Relaxed structures: Pm-3m YMg(100) on I-42m Cu2CdGeTe4(001)

5 cells of YMg(100) on 2 of Cu2CdGeTe4(001), with [02-1] along [110]; the film is strained by +2.3% and +2.3% in the plane and −2.6% along its normal. The learned potential PET-MAD placed the film on the substrate, for up to three pairs of terminations. DFT then relaxed up to 6 Å on each side of the interface, with the rest of the substrate held and the rest of the film rigid, and the same atoms of each slab alone.

The interface (8 Cd, 16 Cu, 8 Ge, 20 Mg, 32 Te and 20 Y atoms), relaxed in r2SCAN+rVV10:
104
Lattice="6.1527 6.1527 0 -6.1527 6.1527 0 0 0 50.4" pbc="T T F"
Te -1.225 1.585 7.347
Te 1.264 4.595 7.349
Cu -3.073 6.184 7.307
Cu 3.08 6.184 7.307
Te -1.225 7.737 7.347
Te 1.264 10.747 7.349
Cd -3.078 9.22 8.922
Cd 3.074 9.22 8.922
Ge -0.003 6.15 9.038
Ge 6.15 6.15 9.038
Te -1.479 4.692 10.646
Te 4.674 4.692 10.646
Te -4.682 7.609 10.648
Te 1.471 7.609 10.648
Cu 0 3.076 11.98
Cu -3.076 6.153 11.98
Cu 3.076 6.153 11.98
Cu 0 9.229 11.98
Te -1.626 1.626 13.321
Te -4.527 4.527 13.321
Te 1.626 4.527 13.321
Te -1.626 7.779 13.321
Cd 0 0 14.965
Ge -3.076 3.076 14.965
Ge 3.076 3.076 14.965
Cd 0 6.153 14.965
Te 1.626 1.626 16.609
Te -1.626 4.527 16.609
Te 4.527 4.527 16.609
Te 1.626 7.779 16.609
Cu 0 3.076 17.949
Cu -3.076 6.153 17.949
Cu 3.076 6.153 17.949
Cu 0 9.229 17.949
Te -1.45 1.45 19.29
Te -4.702 4.702 19.29
Te 1.45 4.702 19.29
Te -1.45 7.603 19.29
Ge 0 0 20.934
Cd -3.076 3.076 20.934
Cd 3.076 3.076 20.934
Ge 0 6.153 20.934
Te 1.45 1.45 22.578
Te -1.45 4.702 22.578
Te 4.702 4.702 22.578
Te 1.45 7.603 22.578
Cu 0 3.076 23.918
Cu -3.076 6.153 23.918
Cu 3.076 6.153 23.918
Cu 0 9.229 23.918
Te -1.719 1.739 25.197
Te 1.591 4.445 25.338
Te -1.593 7.78 25.279
Te 1.634 10.639 25.286
Cd 0.772 0.842 26.34
Cd 0.849 7.028 26.605
Ge -3.395 8.723 27.012
Ge 2.865 9.046 27.067
Te 3.764 5.708 27.775
Te -1.273 6.114 28.914
Cu 2.332 7.526 28.902
Te -0.068 2.535 29.082
Cu -2.513 9.752 29.104
Te 1.054 11.106 29.116
Y 1.374 5.048 29.976
Y -3.712 7.432 30.042
Y -2.607 3.652 30.093
Y -0.106 8.595 30.153
Y 4.798 6.235 30.404
Mg 3.617 3.662 31.975
Mg 2.307 7.478 31.997
Mg 0 2.61 32.075
Mg -1.262 6.109 32.051
Mg 1.196 11.087 32.104
Y -2.513 3.69 33.879
Y 1.233 5.007 33.863
Y 4.846 6.207 33.901
Y -3.737 7.402 33.879
Y -0.092 8.657 33.891
Mg -0.053 2.501 35.722
Mg 3.639 3.732 35.722
Mg -1.284 6.193 35.722
Mg 2.408 7.423 35.722
Mg 1.177 11.115 35.722
Y -2.514 3.732 37.574
Y 1.177 4.962 37.574
Y 4.869 6.193 37.574
Y -3.745 7.423 37.574
Y -0.053 8.654 37.574
Mg -0.054 2.502 39.39
Mg 3.638 3.733 39.39
Mg -1.284 6.194 39.39
Mg 2.407 7.424 39.39
Mg 1.177 11.116 39.39
Y -2.516 3.731 41.252
Y 1.176 4.961 41.252
Y 4.867 6.192 41.252
Y -3.747 7.422 41.252
Y -0.055 8.653 41.252
Mg -0.057 2.503 43.124
Mg 3.634 3.733 43.124
Mg -1.288 6.194 43.124
Mg 2.404 7.425 43.124
Mg 1.173 11.117 43.124

The strained slab of Pm-3m YMg(100) alone (20 Mg and 20 Y atoms), relaxed in r2SCAN+rVV10:
40
Lattice="6.1527 6.1527 0 -6.1527 6.1527 0 0 0 25.92" pbc="T T F"
Y -2.534 3.737 6.575
Y 1.157 4.968 6.574
Y 4.848 6.198 6.575
Y -3.765 7.428 6.575
Y -0.075 8.659 6.574
Mg -0.073 2.507 8.322
Mg 3.617 3.736 8.322
Mg -1.304 6.198 8.322
Mg 2.386 7.429 8.322
Mg 1.157 11.119 8.321
Y -2.535 3.737 10.146
Y 1.156 4.967 10.146
Y 4.848 6.198 10.145
Y -3.765 7.427 10.145
Y -0.075 8.659 10.146
Mg -0.074 2.506 11.984
Mg 3.618 3.736 11.984
Mg -1.304 6.197 11.984
Mg 2.387 7.428 11.984
Mg 1.157 11.12 11.984
Y -2.535 3.736 13.836
Y 1.157 4.967 13.836
Y 4.848 6.197 13.836
Y -3.765 7.428 13.836
Y -0.074 8.659 13.836
Mg -0.074 2.507 15.652
Mg 3.617 3.738 15.652
Mg -1.305 6.199 15.652
Mg 2.387 7.429 15.652
Mg 1.156 11.121 15.652
Y -2.537 3.736 17.514
Y 1.155 4.966 17.514
Y 4.847 6.197 17.514
Y -3.767 7.427 17.514
Y -0.076 8.658 17.514
Mg -0.078 2.508 19.386
Mg 3.614 3.738 19.386
Mg -1.309 6.199 19.386
Mg 2.383 7.43 19.386
Mg 1.152 11.121 19.386
